Relaxed structures from a DFT study of the fcc Ir(111) / C49 ZrSi2(001) junction

They can include metastable forms and reference structures, such as a clean host or a free molecule. Learned potentials proposed many of the starting structures, and made any amorphous part.

The stack (82 Ir, 56 Si and 28 Zr atoms), relaxed in r2SCAN under constraints:
166
Lattice="7.2844 0 0 -0.2569 14.9974 0 0 0 36" pbc="T T F"
Ir 3.078 0.594 6.5
Ir 0.492 1.477 6.5
Ir 5.19 2.359 6.5
Ir 2.604 3.241 6.5
Ir 0.018 4.123 6.5
Ir 4.716 5.005 6.5
Ir 2.13 5.888 6.5
Ir 6.828 6.77 6.5
Ir 4.242 7.652 6.5
Ir 1.656 8.534 6.5
Ir 6.354 9.416 6.5
Ir 3.768 10.299 6.5
Ir 1.182 11.181 6.5
Ir 5.881 12.063 6.5
Ir 3.295 12.945 6.5
Ir 0.708 13.827 6.5
Ir 5.407 14.71 6.5
Ir 1.522 0.299 8.718
Ir 6.221 1.181 8.718
Ir 3.635 2.063 8.718
Ir 1.049 2.946 8.718
Ir 5.747 3.828 8.718
Ir 3.161 4.71 8.718
Ir 0.575 5.592 8.718
Ir 5.273 6.474 8.718
Ir 2.687 7.357 8.718
Ir 0.101 8.239 8.718
Ir 4.799 9.121 8.718
Ir 2.213 10.003 8.718
Ir 6.912 10.885 8.718
Ir 4.325 11.768 8.718
Ir 1.739 12.65 8.718
Ir 6.438 13.532 8.718
Ir 3.852 14.414 8.718
Ir 7.244 0.011 10.915
Ir 4.664 0.893 10.906
Ir 2.09 1.772 10.911
Ir 6.774 2.648 10.913
Ir 4.182 3.528 10.943
Ir 1.615 4.412 10.924
Ir 6.308 5.287 10.902
Ir 3.721 6.167 10.879
Ir 1.133 7.075 10.904
Ir 5.847 7.954 10.887
Ir 3.257 8.821 10.888
Ir 0.67 9.707 10.913
Ir 5.343 10.585 10.913
Ir 2.77 11.469 10.915
Ir 0.174 12.345 10.925
Ir 4.863 13.23 10.908
Ir 2.29 14.127 10.915
Ir 4.31 7.614 13.007
Ir 3.138 0.589 13.114
Ir 0.535 1.491 13.116
Ir 0.052 4.126 13.119
Ir 4.756 5.02 13.097
Ir 2.155 5.895 13.097
Ir 6.855 6.78 13.135
Ir 1.727 8.529 13.137
Ir 6.398 9.409 13.111
Ir 5.85 12.024 13.109
Ir 3.308 12.93 13.126
Ir 0.721 13.828 13.117
Ir 5.386 14.692 13.107
Ir 5.202 2.354 13.165
Ir 2.658 3.26 13.244
Ir 3.783 10.228 13.176
Ir 1.237 11.174 13.153
Ir 1.624 0.308 15.252
Ir 6.314 1.122 15.279
Ir 0.632 5.64 15.28
Ir 0.132 8.204 15.276
Ir 3.679 8.153 15.346
Ir 6.925 10.924 15.281
Ir 1.745 12.709 15.314
Ir 6.257 13.502 15.294
Ir 1.048 2.949 15.413
Ir 3.381 5.417 15.351
Ir 4.282 11.685 15.416
Ir 5.788 3.976 15.451
Ir 3.752 2.143 15.703
Ir 2.037 10.049 16.166
Zr 3.827 14.351 16.696
Zr 5.601 6.777 16.872
Si 4.32 9.73 16.924
Zr 2.013 7.094 17.116
Si 2.004 1.637 17.191
Si 5.751 2.18 17.196
Si 4.035 4.251 17.179
Si 0.166 4.406 17.209
Si -0.118 9.468 17.179
Si 5.811 11.962 17.192
Si 2.067 12.128 17.513
Zr 0.13 14.358 17.488
Si 5.703 0.27 19.028
Si 0.131 7.741 19.025
Si 3.913 7.783 19.006
Si 2.284 0.181 19.118
Si 2.085 4.69 19.12
Si 5.723 4.709 19.125
Si 3.843 12.224 19.148
Zr 0.309 2.521 19.222
Zr 3.922 2.509 19.205
Zr 2.036 9.968 19.154
Si 0.184 12.16 19.187
Zr 5.636 10.037 19.284
Si 3.897 4.683 20.946
Zr 2.053 6.858 20.923
Si 2.139 1.651 21.006
Si 5.764 1.653 20.982
Si 0.265 4.679 20.957
Zr 5.679 6.859 20.952
Si 0.198 9.116 20.981
Si 3.835 9.099 20.987
Si 1.995 12.158 21
Si 5.617 12.191 21.031
Zr 0.103 14.345 20.961
Zr 3.762 14.342 21.035
Si 2.173 0.144 22.838
Si 5.822 0.155 22.839
Zr 0.306 2.513 22.816
Zr 3.944 2.511 22.819
Si 2.092 4.684 22.828
Si 5.735 4.682 22.826
Si 0.229 7.622 22.824
Si 3.859 7.619 22.834
Zr 2.005 9.985 22.817
Zr 5.647 9.984 22.822
Si 0.159 12.167 22.836
Si 3.795 12.159 22.843
Si 2.138 1.672 24.673
Si 5.781 1.672 24.673
Si 0.267 4.657 24.673
Si 3.91 4.657 24.673
Zr 2.057 6.812 24.673
Zr 5.699 6.812 24.673
Si 0.189 9.171 24.673
Si 3.831 9.171 24.673
Si 1.96 12.155 24.673
Si 5.602 12.155 24.673
Zr 0.107 14.31 24.673
Zr 3.749 14.31 24.673
Si 2.175 0.145 26.509
Si 5.817 0.145 26.509
Zr 0.307 2.503 26.509
Zr 3.949 2.503 26.509
Si 2.097 4.658 26.509
Si 5.739 4.658 26.509
Si 0.226 7.643 26.509
Si 3.868 7.643 26.509
Zr 2 10.002 26.509
Zr 5.642 10.002 26.509
Si 0.147 12.157 26.509
Si 3.789 12.157 26.509
Si 2.138 1.672 28.345
Si 5.781 1.672 28.345
Si 0.267 4.657 28.345
Si 3.91 4.657 28.345
Zr 2.057 6.812 28.345
Zr 5.699 6.812 28.345
Si 0.189 9.171 28.345
Si 3.831 9.171 28.345
Si 1.96 12.155 28.345
Si 5.602 12.155 28.345
Zr 0.107 14.31 28.345
Zr 3.749 14.31 28.345

One of the parted halves (85 Ir atoms), relaxed in r2SCAN with the first 34 atoms held:
85
Lattice="7.2844 0 0 -0.2569 14.9974 0 0 0 36" pbc="T T F"
Ir 3.078 0.594 6.5
Ir 0.492 1.477 6.5
Ir 5.19 2.359 6.5
Ir 2.604 3.241 6.5
Ir 0.018 4.123 6.5
Ir 4.716 5.005 6.5
Ir 2.13 5.888 6.5
Ir 6.828 6.77 6.5
Ir 4.242 7.652 6.5
Ir 1.656 8.534 6.5
Ir 6.354 9.416 6.5
Ir 3.768 10.299 6.5
Ir 1.182 11.181 6.5
Ir 5.881 12.063 6.5
Ir 3.295 12.945 6.5
Ir 0.708 13.827 6.5
Ir 5.407 14.71 6.5
Ir 1.522 0.299 8.718
Ir 6.221 1.181 8.718
Ir 3.635 2.063 8.718
Ir 1.049 2.946 8.718
Ir 5.747 3.828 8.718
Ir 3.161 4.71 8.718
Ir 0.575 5.592 8.718
Ir 5.273 6.474 8.718
Ir 2.687 7.357 8.718
Ir 0.101 8.239 8.718
Ir 4.799 9.121 8.718
Ir 2.213 10.003 8.718
Ir 6.912 10.885 8.718
Ir 4.325 11.768 8.718
Ir 1.739 12.65 8.718
Ir 6.438 13.532 8.718
Ir 3.852 14.414 8.718
Ir 7.253 0.002 10.923
Ir 4.667 0.884 10.922
Ir 2.081 1.766 10.922
Ir 6.779 2.648 10.922
Ir 4.193 3.53 10.922
Ir 1.607 4.413 10.922
Ir 6.305 5.295 10.922
Ir 3.719 6.177 10.922
Ir 1.133 7.059 10.922
Ir 5.832 7.942 10.922
Ir 3.246 8.824 10.922
Ir 0.66 9.706 10.922
Ir 5.358 10.588 10.922
Ir 2.773 11.47 10.923
Ir 0.186 12.353 10.922
Ir 4.885 13.235 10.923
Ir 2.298 14.117 10.923
Ir 3.113 0.587 13.137
Ir 0.526 1.469 13.136
Ir 5.225 2.351 13.136
Ir 2.638 3.234 13.136
Ir 0.052 4.116 13.136
Ir 4.75 4.998 13.136
Ir 2.164 5.881 13.136
Ir 6.863 6.763 13.136
Ir 4.277 7.645 13.136
Ir 1.691 8.527 13.136
Ir 6.39 9.409 13.137
Ir 3.804 10.292 13.137
Ir 1.218 11.174 13.136
Ir 5.917 12.056 13.137
Ir 3.33 12.938 13.137
Ir 0.744 13.82 13.137
Ir 5.442 14.702 13.137
Ir 1.561 0.292 15.304
Ir 6.26 1.174 15.304
Ir 3.673 2.057 15.304
Ir 1.087 2.939 15.304
Ir 5.784 3.821 15.304
Ir 3.198 4.703 15.304
Ir 0.612 5.585 15.304
Ir 5.311 6.467 15.303
Ir 2.725 7.35 15.304
Ir 0.14 8.231 15.304
Ir 4.838 9.113 15.304
Ir 2.253 9.996 15.304
Ir 6.952 10.878 15.304
Ir 4.366 11.761 15.305
Ir 1.779 12.643 15.305
Ir 6.478 13.525 15.305
Ir 3.89 14.407 15.305

One of the parted halves (56 Si and 28 Zr atoms), relaxed in r2SCAN with the first 36 atoms held:
84
Lattice="7.2844 0 0 -0.2569 14.9974 0 0 0 36" pbc="T T F"
Si 2.619 1.908 24.713
Si 6.261 1.908 24.713
Si 0.748 4.893 24.713
Si 4.39 4.893 24.713
Zr 2.538 7.048 24.713
Zr 6.18 7.048 24.713
Si 0.669 9.407 24.713
Si 4.312 9.407 24.713
Si 2.441 12.392 24.713
Si 6.083 12.392 24.713
Zr 0.588 14.547 24.713
Zr 4.23 14.547 24.713
Si 2.656 0.381 26.549
Si 6.298 0.381 26.549
Zr 0.788 2.74 26.549
Zr 4.43 2.74 26.549
Si 2.577 4.895 26.549
Si 6.219 4.895 26.549
Si 0.706 7.88 26.549
Si 4.348 7.88 26.549
Zr 2.48 10.238 26.549
Zr 6.123 10.238 26.549
Si 0.628 12.393 26.549
Si 4.27 12.393 26.549
Si 2.619 1.908 28.386
Si 6.261 1.908 28.386
Si 0.748 4.893 28.386
Si 4.39 4.893 28.386
Zr 2.538 7.048 28.386
Zr 6.18 7.048 28.386
Si 0.669 9.407 28.386
Si 4.312 9.407 28.386
Si 2.441 12.392 28.386
Si 6.083 12.392 28.386
Zr 0.588 14.547 28.386
Zr 4.23 14.547 28.386
Si 2.643 1.657 17.219
Si 6.285 1.657 17.219
Si 0.693 9.156 17.219
Si 4.335 9.156 17.219
Zr 2.536 7.077 17.428
Zr 6.178 7.077 17.428
Zr 0.586 14.576 17.427
Zr 4.228 14.576 17.428
Si 0.74 4.957 17.466
Si 4.382 4.957 17.466
Si 2.433 12.456 17.467
Si 6.075 12.456 17.467
Zr 0.793 2.693 19.112
Zr 4.435 2.693 19.112
Si 2.572 4.895 19.129
Si 6.214 4.895 19.129
Zr 2.485 10.192 19.113
Zr 6.128 10.192 19.113
Si 0.622 12.394 19.129
Si 4.264 12.394 19.129
Si 2.655 0.381 19.194
Si 6.297 0.382 19.194
Si 0.705 7.881 19.194
Si 4.347 7.88 19.194
Si 2.623 1.912 21
Si 6.265 1.912 21
Si 0.746 4.884 21.026
Si 4.388 4.884 21.026
Zr 2.535 7.057 21.04
Zr 6.177 7.057 21.04
Si 0.673 9.411 21
Si 4.315 9.411 21
Si 2.438 12.383 21.027
Si 6.08 12.383 21.026
Zr 0.586 14.556 21.04
Zr 4.228 14.556 21.04
Si 2.655 0.398 22.868
Si 6.297 0.398 22.868
Zr 0.789 2.729 22.852
Zr 4.431 2.729 22.852
Si 2.577 4.893 22.862
Si 6.219 4.893 22.862
Si 0.706 7.896 22.868
Si 4.348 7.896 22.868
Zr 2.482 10.227 22.852
Zr 6.124 10.227 22.852
Si 0.627 12.392 22.862
Si 4.269 12.392 22.862
